Relaxed structures: amorphous As31Ge19S50

A learned potential made each cell by melting and quenching, and set its density. DFT then relaxed only the atoms.

A cell of the glass (As24Ge15S39), relaxed in r2SCAN-D3:
78
Lattice="12.9369 0 0 0 12.9369 0 0 0 12.9369" pbc="T T T"
Ge 6.897 7.367 0.163
S 10.528 3.948 0.501
S 5.246 5.916 0.547
As 6.893 10.903 0.696
As 11.786 0.44 0.829
As 1.212 2.867 1.136
As 9.886 1.96 1.584
As 10.682 11.316 1.724
As 4.742 2.484 1.794
As 10.836 5.644 1.869
S 7.852 7.79 2.178
As 2.953 4.044 2.519
S 2.085 12.64 2.534
As 0.303 1.093 2.747
S 6.799 2.825 2.686
S 0.011 5.205 2.69
S 4.27 8.779 2.752
S 9.144 12.059 3.22
Ge 6.08 7.76 3.549
S 5.344 12.296 3.648
S 10.493 2.526 3.671
Ge 9.745 4.632 3.883
Ge 7.179 4.329 4.287
S 5.461 5.784 4.33
Ge 4.758 10.277 4.36
Ge 3.285 12.79 4.4
Ge 1.635 3.031 4.531
S 12.282 11.172 4.6
S 0.496 7.985 4.74
Ge 12.89 5.804 4.856
As 10.566 12.591 4.939
S 6.443 9.157 5.275
S 3.331 1.691 5.647
S 9.74 8.566 5.613
Ge 11.866 9.232 5.609
S 3.019 10.891 5.607
S 10.916 5.229 5.717
S 1.67 4.939 5.929
As 6.626 2.905 6.296
S 8.817 2.464 6.608
As 8.974 11.933 6.731
As 7.228 6.205 7.396
Ge 9.772 9.803 7.514
S 11.986 9.735 7.791
S 6.183 4.325 7.987
Ge 3.267 0.524 8.055
S 0.965 0.246 8.219
S 10.27 12.843 8.343
S 9.276 6.24 8.495
Ge 8.856 1.594 8.657
As 11.798 3.146 8.893
As 12.922 6.77 9.041
S 6.174 7.367 9.056
S 6.852 0.86 9.291
S 3.633 2.372 9.426
S 8.847 9.69 9.558
As 2.313 6.087 9.655
Ge 8.227 7.583 9.888
S 2.462 9.574 9.931
As 12.895 1.175 9.974
S 9.834 3.011 10.055
As 12.203 4.952 10.579
As 0.45 10.331 10.673
Ge 1.94 2.354 10.791
As 12.192 8.169 10.907
S 1.466 4.644 11.315
As 2.962 7.842 11.274
Ge 7.191 0.977 11.521
S 9.276 0.273 11.846
S 8.652 6.724 11.905
S 7.226 3.152 12.132
S 6.111 9.257 12.188
As 5.074 3.785 12.559
As 9.201 11.1 12.627
As 0.914 7.819 12.719
S 5.781 12.616 12.673
S 2.53 1.5 12.765
S 0.781 10.071 12.911

A cell of the glass (As24Ge15S39), relaxed in r2SCAN-D3:
78
Lattice="12.9369 0 0 0 12.9369 0 0 0 12.9369" pbc="T T T"
S 2.949 12.015 0.07
Ge 8.065 1.635 0.214
As 0.582 7.468 0.355
S 5.21 9.172 0.742
S 12.906 9.623 0.858
S 6.292 0.335 1.13
S 0.914 1.849 1.087
Ge 5.805 7.073 1.15
As 10.425 6.49 1.176
As 11.069 4.078 1.292
S 3.878 6.018 1.636
S 9.591 0.452 1.713
As 1.684 12.761 1.753
S 0.064 4.654 2.345
As 12.553 6.865 2.544
S 7.301 7.09 2.797
As 2.844 7.59 2.837
As 4.509 9.565 2.819
S 9.599 3.917 3.04
Ge 9.446 1.754 3.416
As 3.507 0.36 3.452
S 3.541 2.606 3.59
As 10.068 9.738 3.674
As 7.734 10.638 3.763
As 6.356 8.581 4.204
S 7.292 1.718 4.438
As 1.631 2.688 4.811
S 3.166 6.408 4.768
As 1.573 0.229 5.024
S 10.001 7.866 4.956
S 10.457 0.843 5.22
S 3.227 9.843 5.639
S 5.582 4.501 5.886
S 5.523 12.136 5.922
Ge 8.421 0.417 6.074
As 10.387 9.697 6.146
Ge 7.397 3.244 6.199
S 9.308 4.365 6.214
As 7.525 11.077 6.206
Ge 2.718 7.822 6.408
As 12.879 9.991 6.448
S 0.539 7.876 7.003
As 2.47 3.368 7.089
As 4.182 11.07 7.347
As 2.41 12.88 7.356
S 3.801 1.655 7.633
S 0.3 2.822 7.627
Ge 5.672 5.839 7.718
S 7.473 7.135 7.65
S 7.599 1.663 7.764
Ge 8.874 5.447 8.124
S 3.841 7.053 8.197
S 10.532 11.782 8.74
S 10.842 6.167 8.813
As 12.696 11.036 8.775
As 10.336 8.385 8.985
S 5.768 4.396 9.434
Ge 0.258 2.496 9.809
As 7.925 4.201 9.998
S 7.023 9.579 10.029
As 12.437 8.927 10.075
S 10.994 2.294 10.211
S 1.517 0.822 10.518
Ge 10.525 0.14 10.601
S 5.253 12.373 10.649
Ge 8.691 8.385 10.834
S 8.378 0.271 11.084
S 1.074 4.083 11.162
As 8.409 6.034 11.729
Ge 6.931 11.123 11.789
Ge 1.998 2.297 12.135
Ge 11.558 10.05 12.069
S 11.676 6.648 12.223
S 11.853 12.264 12.165
S 6.237 5.915 12.261
S 4.159 2.577 12.402
Ge 4.696 0.409 12.542
S 9.465 9.504 12.657

A cell of the glass (As24Ge15S39), relaxed in r2SCAN-D3:
78
Lattice="12.9369 0 0 0 12.9369 0 0 0 12.9369" pbc="T T T"
S 1.679 4.728 0.19
S 1.211 1.19 0.288
As 8.159 3.023 0.322
As 10.206 6.835 0.252
S 0.633 10.35 0.471
Ge 7.762 9.249 0.735
S 3.678 11.968 0.656
S 4.354 8.402 1.195
As 4.745 2.414 1.27
Ge 2.297 2.839 1.309
As 10.168 9.011 1.44
As 6.31 7.408 1.531
S 6.869 11.066 1.685
As 11.39 2.961 1.778
Ge 1.634 12.328 1.784
Ge 4.739 10.509 1.863
Ge 12.832 8.758 2.12
S 10.438 1.051 2.506
As 8.452 2.096 2.648
As 9.598 4.313 2.941
As 1.666 7.096 3.03
S 12.848 5.577 3.108
As 5.626 3.575 3.278
As 4.242 1.53 3.526
S 4.263 5.383 3.717
S 7.002 7.781 3.699
As 2.126 2.93 3.804
S 12.671 10.293 3.858
S 0.505 1.379 4.098
S 4.13 10.451 4.059
Ge 5.86 9.308 4.811
S 10.342 4.035 5.064
Ge 11.977 5.555 5.152
S 1.823 7.637 5.197
Ge 12.927 8.898 5.518
As 1.51 12.816 5.478
S 7.501 10.468 5.714
Ge 4.88 5.68 5.827
S 11.171 7.514 5.795
S 7.027 5.326 6.337
S 5.135 0.377 6.556
S 4.896 7.925 6.57
As 12.32 12.075 6.577
S 0.117 4.337 6.709
S 8.766 0.36 6.829
Ge 6.884 12.115 7.17
S 3.815 4.399 7.288
As 1.799 1.468 7.364
S 0.216 10.115 7.366
As 6.89 7.21 7.617
Ge 1.765 5.091 7.987
Ge 3.627 0.147 8.223
S 11.444 1.929 8.59
As 0.066 0.263 8.698
S 1.776 7.185 8.696
S 3.398 10.911 8.761
Ge 9.634 0.659 8.869
S 6.915 11.196 9.164
As 5.814 5.981 9.524
S 10.351 8.037 9.513
S 10.323 11.655 9.679
S 1.461 3.776 9.778
S 8.234 1.887 10.082
S 4.494 0.721 10.197
As 4.952 11.437 10.345
S 7.811 5.638 10.508
S 4.799 7.682 10.621
As 12.134 8.655 10.726
As 2.631 7.086 10.793
Ge 8.933 7.491 11.14
As 2.955 4.6 11.264
S 7.559 9.208 11.428
As 10.966 12.54 11.706
As 7.514 0.924 12.015
S 12.198 6.919 12.161
Ge 11.438 10.226 12.549
S 10.354 3.133 12.702
S 8.981 12.326 12.714

A cell of the glass (As26Ge15S41), relaxed in r2SCAN-D3:
82
Lattice="13.1544 0 0 0 13.1544 0 0 0 13.1544" pbc="T T T"
S 2.006 0.934 0.109
Ge 9.114 4.944 0.237
S 8.873 7.163 0.363
Ge 3.992 0.258 0.915
As 6.95 3.917 0.875
S 4.042 11.205 1.01
S 10.44 11.333 1.324
As 11.835 2.538 1.503
S 3.458 4.421 1.623
As 1.364 5.277 1.834
S 7.228 9.847 2.13
As 10.505 4.541 2.196
S 11.631 6.469 2.35
As 9.623 7.538 2.439
S 7.67 0.26 2.499
Ge 8.71 11.434 2.743
As 12.25 11.729 2.662
Ge 5.326 10.828 2.806
S 4.358 1.165 2.909
As 0.644 3.122 2.949
S 6.906 4.792 3.045
S 3.588 7.523 3.157
S 12.685 9.675 3.434
As 8.839 5.501 3.805
As 1.586 6.762 3.903
As 5.915 13.044 3.902
As 3.883 9.461 4.321
S 11.248 12.684 4.496
S 12.298 3.525 4.622
As 9.742 11.064 4.975
Ge 0.562 10.577 5.441
S 2.29 5.184 5.47
S 5.61 8.845 5.63
S 8.704 2.609 6.078
S 8.196 12.299 6.066
Ge 0.313 4.575 6.243
S 1.823 8.614 6.159
S 5.547 4.574 6.53
S 12.031 6.213 6.796
S 11.984 9.84 6.938
As 7.304 5.88 7.053
Ge 9.233 0.775 7.196
Ge 0.029 8.07 7.302
S 5.435 1.243 7.355
As 3.518 11.508 7.496
As 8.989 4.175 7.699
Ge 5.024 9.559 7.687
S 0.765 3.152 7.932
As 11.533 0.277 8.007
As 5.183 3.292 8.33
S 7.131 9.753 8.385
As 11.879 2.663 8.845
S 4.065 7.815 8.817
As 4.731 13.03 9.058
S 8.228 0.729 9.229
Ge 2.01 10.287 9.181
S 7.165 5.995 9.307
As 7.39 3.728 9.528
S 2.74 0.829 9.633
S 0.688 8.062 9.556
S 10.281 9.263 9.63
As 10.077 12.76 9.966
S 0.218 11.534 10.07
Ge 12.333 9.594 10.435
S 10.773 6.104 10.535
As 6.861 10.539 10.475
As 12.805 1.681 10.997
Ge 4.274 8.49 10.95
S 2.893 3.925 11.145
S 3.2 10.401 11.137
Ge 9.316 10.464 11.31
As 10.313 4.094 11.424
As 12.746 6.665 11.489
Ge 3.254 1.766 11.588
S 10.873 0.802 11.711
S 6.359 8.67 11.686
S 2.994 7.191 12.311
S 5.239 1.176 12.407
As 12.546 3.694 12.538
S 12.403 8.669 12.468
S 6.065 5.436 12.611
Ge 3.861 5.177 12.731

A cell of the glass (As24Ge15S39), relaxed in r2SCAN-D3:
78
Lattice="12.9369 0 0 0 12.9369 0 0 0 12.9369" pbc="T T T"
S 7.607 4.262 0.161
As 6.797 10.305 0.152
S 3.695 5.867 0.784
Ge 7.989 2.243 0.891
S 3.49 1.771 1.333
S 6.598 8.407 1.402
S 10.136 1.991 1.589
S 2.207 9.109 1.606
S 10.294 9.923 1.741
As 8.407 11.231 1.869
As 1.563 2.78 2.003
As 0.194 8.244 1.997
As 5.074 2.995 2.492
Ge 2.437 5.059 2.476
S 6.754 1.501 2.623
S 0.462 6.145 2.692
As 12.51 12.922 3.217
As 7.263 9.516 3.255
S 1.655 12.085 3.376
Ge 11.192 10.868 3.569
S 5.569 11.03 3.607
As 11.977 3.709 4.296
S 12.651 9.163 4.271
S 3.51 5.114 4.457
As 3.939 2.865 4.741
S 8.079 5.367 4.748
As 10.031 2.161 4.834
Ge 1.486 10.486 4.909
S 9.728 11.335 5.133
S 3.147 9.015 5.168
S 11.567 5.536 5.523
As 11.969 0.746 5.571
S 0.448 2.54 5.653
As 4.984 10.482 5.679
S 4.073 12.561 5.791
As 6.068 3.07 6.092
Ge 9.586 4.965 6.349
As 6.995 6.534 6.378
Ge 10.18 9.775 6.946
S 0.894 11.164 6.908
S 9.716 2.82 6.971
As 2.305 0.039 7.212
S 5.549 4.921 7.215
Ge 2.985 7.229 7.286
S 7.879 9.856 7.523
S 8.756 6.341 7.851
Ge 6.164 1.314 8.041
S 4.903 8.307 8.285
S 1.17 8.237 8.486
As 11.149 11.579 8.46
S 0.077 1.332 8.946
As 1.342 3.257 9.073
As 3.622 12.13 9.127
As 9.013 12.471 9.346
S 4.2 1.361 9.368
S 7.26 3.016 9.428
As 7.173 10.811 9.382
S 12.672 4.88 9.461
S 3.168 5.575 9.807
Ge 1.144 6.562 9.879
Ge 4.702 7.193 10.162
S 11.451 10.159 10.222
Ge 8.574 1.637 10.547
S 2.106 11.737 10.74
Ge 0.94 0.673 10.929
S 10.358 2.891 10.943
S 6.51 6.247 10.923
As 8.21 9.429 11.246
As 2.149 2.727 11.416
As 9.857 11.252 11.428
Ge 5.872 4.049 11.481
S 3.976 8.791 11.564
S 0.644 7.312 11.954
S 7.496 0.709 12.271
S 12.324 0.074 12.419
Ge 11.502 2.14 12.719
As 0.46 3.748 12.855
Ge 2.639 7.649 12.892

A cell of the glass (As24Ge15S39), relaxed in r2SCAN-D3:
78
Lattice="12.9369 0 0 0 12.9369 0 0 0 12.9369" pbc="T T T"
As 4.926 12.859 0.594
As 8.979 3.6 0.776
S 2.933 1.007 0.916
S 2.105 5.392 0.988
As 12.379 1.383 1.076
Ge 4.976 3.27 1.246
S 10.526 5.177 1.172
S 0.534 10.718 1.333
S 7.182 4.896 1.419
S 4.641 7.431 1.665
As 10.14 0.48 1.789
S 6.182 1.264 1.976
S 4.948 11.18 2.121
S 9.192 9.074 2.526
Ge 0.079 12.515 2.586
Ge 3.426 5.83 2.764
As 1.22 9.124 2.777
As 9.135 2.446 2.982
Ge 0.1 3.857 3.119
As 10.921 7.758 3.227
S 4.469 3.989 3.383
S 11.036 12.442 3.628
As 7.354 8.559 3.701
As 5.412 12.493 3.935
S 10.7 3.616 4.073
S 1.687 12.778 4.134
S 12.444 9.08 4.265
S 7.562 11.965 4.429
S 2.543 6.78 4.536
Ge 2.171 10.645 4.526
As 0.562 5.636 4.9
S 7.979 6.749 4.872
S 4.387 10.296 5.014
S 1.18 3.509 5.107
As 10.047 7.295 5.504
As 7.455 10.053 5.693
As 9.9 9.757 5.983
S 8.156 2.424 6.144
Ge 10.286 3.434 6.533
S 1.548 10.156 6.63
S 11.477 1.474 6.984
S 4.85 3.107 6.979
As 3.687 9.645 7.155
As 6.994 3.448 7.745
S 2.016 1.246 8.085
As 0.715 4.745 8.059
Ge 0.02 2.34 8.383
Ge 10.166 9.386 8.387
S 7.079 12.316 8.45
S 12.101 8.2 8.638
Ge 3.569 2.719 8.804
As 3.94 11.513 8.848
As 11.581 5.983 8.941
Ge 6.859 1.51 9.241
S 8.272 8.631 9.316
S 10.677 11.418 9.253
S 1.986 10.794 9.831
As 2.331 4.557 9.909
Ge 8.711 12.167 9.995
S 4.947 1.843 10.401
S 5.109 10.28 10.353
S 8.648 1.377 10.616
As 12.122 2.257 10.708
S 8.561 5.483 11.003
S 12.241 5.671 11.084
S 2.435 7.967 11.397
S 5.01 5.518 11.459
Ge 8.557 9.061 11.491
As 3.223 10.097 11.604
As 2.18 0.888 11.675
As 1.216 3.169 11.684
As 12.74 0.126 11.878
S 8.313 11.212 11.968
Ge 10.378 6.213 12.125
S 10.547 8.433 12.241
Ge 6.93 6.074 12.421
S 6.893 8.277 12.743
Ge 3.568 6.672 12.794
